Relaxed point defects in TiMo2B4 (Immm)

Each is one defect in a periodic cell, named by the atoms that it adds and removes. Nearby atoms may have rearranged, and its site needn't be the most stable one. Unless it was free, the lattice is the bulk crystal's, which may come from another functional.

One interstitial H atom (B16HMo8Ti4), relaxed in r2SCAN with the lattice free:
29
Lattice="-0.0008 -6.3202 0.0009 -6.1359 3.1594 -0.0013 -10.7381 11.06 -6.9382" pbc="T T T"
B -12.272 6.316 -6.078
B -15.337 9.476 -6.062
B -12.272 9.478 -6.06
B -15.335 12.638 -6.062
B -13.816 9.479 -5.159
B -10.725 9.477 -5.158
B -13.814 6.317 -5.139
B -10.728 6.318 -5.138
Mo -9.203 4.737 -4.357
Mo -12.27 4.786 -4.387
Mo -12.27 7.848 -4.386
Mo -9.202 7.897 -4.359
H -6.136 -0.003 -3.487
Mo -7.698 -0.003 -2.561
Mo -4.571 -0.001 -2.565
Mo -7.674 3.156 -2.59
Mo -4.594 3.158 -2.591
B -6.134 -1.609 -1.79
B -3.066 -1.583 -1.812
B -6.134 1.602 -1.784
B -3.067 1.577 -1.817
B -1.534 -4.748 -0.89
B -4.6 -1.587 -0.887
B -1.533 -1.577 -0.882
B -4.601 1.583 -0.886
Ti -3.066 -3.164 -0.003
Ti -6.133 -0.004 -0.006
Ti -3.069 -0.001 -0.004
Ti -6.132 3.158 -0.003
